Relaxed surfaces of TiGa2Rh3 (P4/nmm)

Miller indices refer to the conventional cell with roughly a = 4.2 Å, c = 9.8 Å. A slab's termination, or an adsorbate's site, needn't be the most stable one. Unless it was free, the lattice is the bulk crystal's, which may come from another functional.

A (001) slab (4 Ga, 6 Rh and 2 Ti atoms), relaxed in RPBE:
12
Lattice="4.1732 0 0 0 4.1732 0 0 0 24.72" pbc="T T F"
Ga 1.043 1.043 7.735
Rh 3.13 1.043 9.135
Rh 1.043 3.13 9.135
Ti 3.13 3.13 10.614
Ga 1.043 1.043 10.792
Rh 3.13 1.043 12.36
Rh 1.043 3.13 12.36
Ga 3.13 3.13 13.928
Ti 1.043 1.043 14.106
Rh 3.13 1.043 15.585
Rh 1.043 3.13 15.585
Ga 3.13 3.13 16.985

A (001) slab with CO added as an adsorbate (1 C, 8 Ga, 1 O, 12 Rh and 4 Ti atoms), relaxed in RPBE with the first 14 atoms held:
26
Lattice="4.1732 4.1732 0 -4.1732 4.1732 0 0 0 24.72" pbc="T T F"
Ga 1.043 1.043 6.485
Ga 1.043 5.217 6.485
Rh -1.043 1.043 7.885
Rh -3.13 3.13 7.885
Rh 1.043 3.13 7.885
Rh -1.043 5.217 7.885
Ti -1.043 3.13 9.364
Ti 3.13 3.13 9.364
Ga 1.043 1.043 9.542
Ga 1.043 5.217 9.542
Rh -1.043 1.043 11.11
Rh -3.13 3.13 11.11
Rh 1.043 3.13 11.11
Rh -1.043 5.217 11.11
Ga -1.043 3.13 12.686
Ga 3.13 3.13 12.676
Ti 1.043 1.044 12.871
Ti 1.043 5.217 12.871
Rh 1.056 3.13 14.356
Rh -1.043 5.229 14.356
Rh 3.13 5.204 14.355
Rh 1.031 7.304 14.355
Ga -1.042 3.129 15.736
Ga 3.128 3.132 15.806
C -0.97 7.243 17.881
O -0.88 7.17 19.028

A (001) slab with CO added as an adsorbate (1 C, 8 Ga, 1 O, 12 Rh and 4 Ti atoms), relaxed in RPBE with the first 14 atoms held:
26
Lattice="4.1732 4.1732 0 -4.1732 4.1732 0 0 0 24.72" pbc="T T F"
Ga 1.043 1.043 6.485
Ga 1.043 5.217 6.485
Rh -1.043 1.043 7.885
Rh -3.13 3.13 7.885
Rh 1.043 3.13 7.885
Rh -1.043 5.217 7.885
Ti -1.043 3.13 9.364
Ti 3.13 3.13 9.364
Ga 1.043 1.043 9.542
Ga 1.043 5.217 9.542
Rh -1.043 1.043 11.11
Rh -3.13 3.13 11.11
Rh 1.043 3.13 11.11
Rh -1.043 5.217 11.11
Ga -1.037 3.189 12.721
Ga -1.037 7.244 12.721
Ti -3.1 5.217 12.84
Ti 1.015 5.217 12.807
Rh 3.126 5.217 14.225
Rh 1.05 3.173 14.336
Rh 1.05 7.26 14.336
Rh -1.153 5.217 14.84
Ga -0.949 2.885 15.832
Ga 3.224 3.375 15.832
C -2.004 5.217 16.511
O -2.445 5.217 17.599

A (001) slab with CO added as an adsorbate (1 C, 8 Ga, 1 O, 12 Rh and 4 Ti atoms), relaxed in RPBE with the first 14 atoms held:
26
Lattice="4.1732 4.1732 0 -4.1732 4.1732 0 0 0 24.72" pbc="T T F"
Ga 1.043 1.043 6.485
Ga 1.043 5.217 6.485
Rh -1.043 1.043 7.885
Rh -3.13 3.13 7.885
Rh 1.043 3.13 7.885
Rh -1.043 5.217 7.885
Ti -1.043 3.13 9.364
Ti 3.13 3.13 9.364
Ga 1.043 1.043 9.542
Ga 1.043 5.217 9.542
Rh -1.043 1.043 11.11
Rh -3.13 3.13 11.11
Rh 1.043 3.13 11.11
Rh -1.043 5.217 11.11
Ga -1.043 3.169 12.717
Ga -1.043 7.263 12.717
Ti -3.12 5.223 12.852
Ti 1.033 5.223 12.852
Rh -1.043 1.057 14.292
Rh -3.115 3.123 14.354
Rh 1.028 3.123 14.354
Rh -1.043 5.223 14.565
Ga 3.13 3.275 15.781
Ga -1.043 2.835 15.973
C -1.043 4.833 16.528
O -1.043 5.45 17.559

A (001) slab (8 Ga, 12 Rh and 4 Ti atoms), relaxed in RPBE with the first 14 atoms held:
24
Lattice="4.1732 4.1732 0 -4.1732 4.1732 0 0 0 24.72" pbc="T T F"
Ga 1.043 1.043 6.485
Ga 1.043 5.217 6.485
Rh -1.043 1.043 7.885
Rh -3.13 3.13 7.885
Rh 1.043 3.13 7.885
Rh -1.043 5.217 7.885
Ti -1.043 3.13 9.364
Ti 3.13 3.13 9.364
Ga 1.043 1.043 9.542
Ga 1.043 5.217 9.542
Rh -1.043 1.043 11.11
Rh -3.13 3.13 11.11
Rh 1.043 3.13 11.11
Rh -1.043 5.217 11.11
Ga -1.044 3.13 12.682
Ga 3.13 3.13 12.682
Ti 1.042 1.043 12.86
Ti 1.045 5.217 12.86
Rh 1.042 3.13 14.344
Rh -1.045 5.217 14.341
Rh 3.129 5.217 14.346
Rh 1.042 7.303 14.344
Ga -1.045 3.13 15.744
Ga 3.128 3.129 15.744
